Relaxed surfaces of Mn4Ir2OsGa (I-4m2)

Miller indices refer to the conventional cell with roughly a = 3.7 Å, c = 15.8 Å. A slab's termination, or an adsorbate's site, needn't be the most stable one. Unless it was free, the lattice is the bulk crystal's, which may come from another functional.

A (114) slab (10 Ga, 20 Ir, 40 Mn and 10 Os atoms), relaxed in r2SCAN:
80
Lattice="5.3221 0 0 0 18.9498 0 0 0 23.2787" pbc="T T F"
Ga 3.994 0.509 7.137
Mn 1.324 5.268 7.067
Ga 1.333 9.984 7.137
Mn 3.985 14.743 7.067
Mn 2.61 2.799 7.162
Mn 3.981 5.282 7.175
Mn 5.271 12.274 7.162
Mn 1.32 14.757 7.175
Ir 5.292 2.851 7.317
Mn 5.322 7.662 7.29
Ir 2.631 12.326 7.317
Mn 2.661 17.137 7.29
Os 1.318 0.468 7.404
Ir 2.654 7.629 7.382
Os 3.979 9.943 7.404
Ir 5.315 17.104 7.382
Ir 0.02 5.979 9.324
Ir 2.681 15.454 9.324
Mn 1.317 3.738 9.356
Mn 3.974 3.679 9.394
Mn 2.686 6.068 9.427
Mn 1.313 13.154 9.394
Mn 3.978 13.213 9.356
Mn 0.025 15.543 9.427
Mn 5.294 1.321 9.455
Ir 2.672 1.411 9.505
Os 1.261 8.45 9.518
Ga 3.963 8.464 9.543
Mn 2.632 10.796 9.455
Ir 0.011 10.886 9.505
Ga 1.302 17.939 9.543
Os 3.922 17.925 9.518
Mn 1.352 2.229 11.6
Ir 2.676 4.532 11.555
Mn 0.022 4.579 11.567
Ga 1.467 6.98 11.639
Os 4.171 6.98 11.639
Mn 4.013 11.704 11.6
Ir 0.015 14.007 11.555
Mn 2.683 14.054 11.567
Os 1.51 16.454 11.639
Ga 4.128 16.454 11.639
Mn 4.013 2.255 11.679
Mn 0.022 9.38 11.711
Ir 2.676 9.427 11.724
Mn 1.352 11.73 11.679
Ir 0.015 18.902 11.724
Mn 2.683 18.855 11.711
Ga 3.963 5.495 13.735
Ga 1.302 14.97 13.735
Ir 0.011 3.073 13.774
Mn 2.632 3.163 13.824
Os 1.261 5.509 13.761
Ir 2.672 12.548 13.774
Mn 5.294 12.638 13.824
Os 3.922 14.984 13.761
Mn 3.978 0.746 13.923
Mn 1.313 0.805 13.885
Mn 2.686 7.891 13.851
Mn 1.317 10.221 13.923
Mn 3.974 10.28 13.885
Mn 0.025 17.366 13.851
Ir 0.02 7.98 13.954
Ir 2.681 17.455 13.954
Os 3.979 4.016 15.875
Ir 2.654 6.33 15.897
Os 1.318 13.491 15.875
Ir 5.315 15.805 15.897
Ir 2.631 1.633 15.961
Mn 5.322 6.297 15.988
Ir 5.292 11.108 15.961
Mn 2.661 15.772 15.988
Mn 5.271 1.685 16.116
Ga 1.333 3.975 16.142
Mn 3.981 8.677 16.104
Mn 2.61 11.16 16.116
Ga 3.994 13.45 16.142
Mn 1.32 18.152 16.104
Mn 1.324 8.691 16.211
Mn 3.985 18.166 16.211

A (001) slab (2 Ga, 4 Ir, 8 Mn and 2 Os atoms, net moment 0.1 μB), relaxed in r2SCAN with the first 8 atoms held:
16
Lattice="3.7633 0 0 0 3.7633 0 0 0 28.1032" pbc="T T F"
Ir 1.882 1.882 11.032
Mn 0 0 11.12
Ga 1.882 0 13.074
Os 0 1.882 13.074
Mn 1.882 1.882 15.029
Ir 0 0 15.116
Mn 1.882 0 16.962
Mn 0 1.882 17.025
Mn 0 0 7.11
Ir 1.882 1.882 7.377
Mn 0 1.882 9.135
Mn 1.882 0 9.171
Ir 0 0 18.875
Mn 1.882 1.882 18.977
Os 1.882 0 20.781
Ga 0 1.882 20.998

A (112) slab (10 Ga, 20 Ir, 40 Mn and 10 Os atoms), relaxed in r2SCAN:
80
Lattice="5.3221 0 0 0 16.5566 0 0 0 26.9994" pbc="T T F"
Mn 1.339 6.931 7.231
Mn 3.947 6.895 7.185
Mn 5.277 4.619 7.846
Mn 5.264 12.809 7.756
Ir 2.627 4.729 7.977
Ir 2.607 12.745 8.036
Ga 1.29 10.537 8.329
Ga 1.351 2.429 8.374
Os 4.001 10.624 8.62
Os 3.995 2.477 8.658
Ir 2.675 8.369 8.935
Mn 0.035 0.218 9.091
Mn 0.011 8.368 9.105
Ir 2.679 0.23 9.189
Mn 1.333 14.431 9.509
Mn 3.96 14.496 9.497
Mn 3.977 6.146 9.745
Mn 1.31 6.078 9.765
Ir 0.022 12.232 10.307
Mn 2.644 3.826 10.435
Mn 2.638 12.084 10.394
Ir 0.011 3.936 10.457
Os 1.299 9.829 10.949
Os 1.299 1.604 11.042
Ga 3.968 9.805 11.038
Ga 3.992 1.583 11.086
Ir 0.013 15.726 11.497
Ir 5.318 7.459 11.633
Mn 2.639 7.573 11.557
Mn 2.686 15.829 11.563
Mn 4.016 13.538 12.139
Mn 1.356 13.596 12.168
Mn 1.345 5.317 12.322
Mn 3.999 5.266 12.291
Mn 0.027 11.282 12.803
Ir 2.678 11.334 12.891
Mn 0.021 3.024 12.958
Ir 2.675 3.084 12.97
Ga 1.421 0.717 13.499
Os 4.117 0.717 13.5
Ga 1.37 8.996 13.5
Os 4.031 8.996 13.5
Ir 2.675 14.907 14.029
Mn 0.021 14.967 14.041
Ir 2.678 6.658 14.108
Mn 0.027 6.709 14.196
Mn 1.346 12.675 14.678
Mn 4 12.726 14.708
Mn 1.356 4.396 14.831
Mn 4.016 4.454 14.86
Mn 2.686 2.163 15.436
Mn 2.639 10.419 15.442
Ir 5.318 10.533 15.367
Ir 0.013 2.266 15.502
Ga 3.992 16.408 15.914
Ga 3.968 8.187 15.961
Os 1.299 16.387 15.956
Os 1.299 8.162 16.05
Ir 0.012 14.056 16.543
Mn 2.638 5.907 16.605
Mn 2.644 14.167 16.565
Ir 0.022 5.76 16.692
Mn 1.31 11.914 17.235
Mn 3.978 11.846 17.255
Mn 3.96 3.496 17.502
Mn 1.333 3.56 17.49
Ir 2.679 1.205 17.809
Mn 0.035 1.217 17.908
Mn 0.011 9.624 17.895
Ir 2.675 9.624 18.065
Os 3.996 15.515 18.342
Os 4.001 7.368 18.378
Ga 1.352 15.563 18.626
Ga 1.29 7.455 18.671
Ir 2.608 5.247 18.963
Ir 2.627 13.263 19.023
Mn 5.265 5.183 19.243
Mn 5.278 13.373 19.154
Mn 1.339 11.061 19.768
Mn 3.948 11.097 19.815
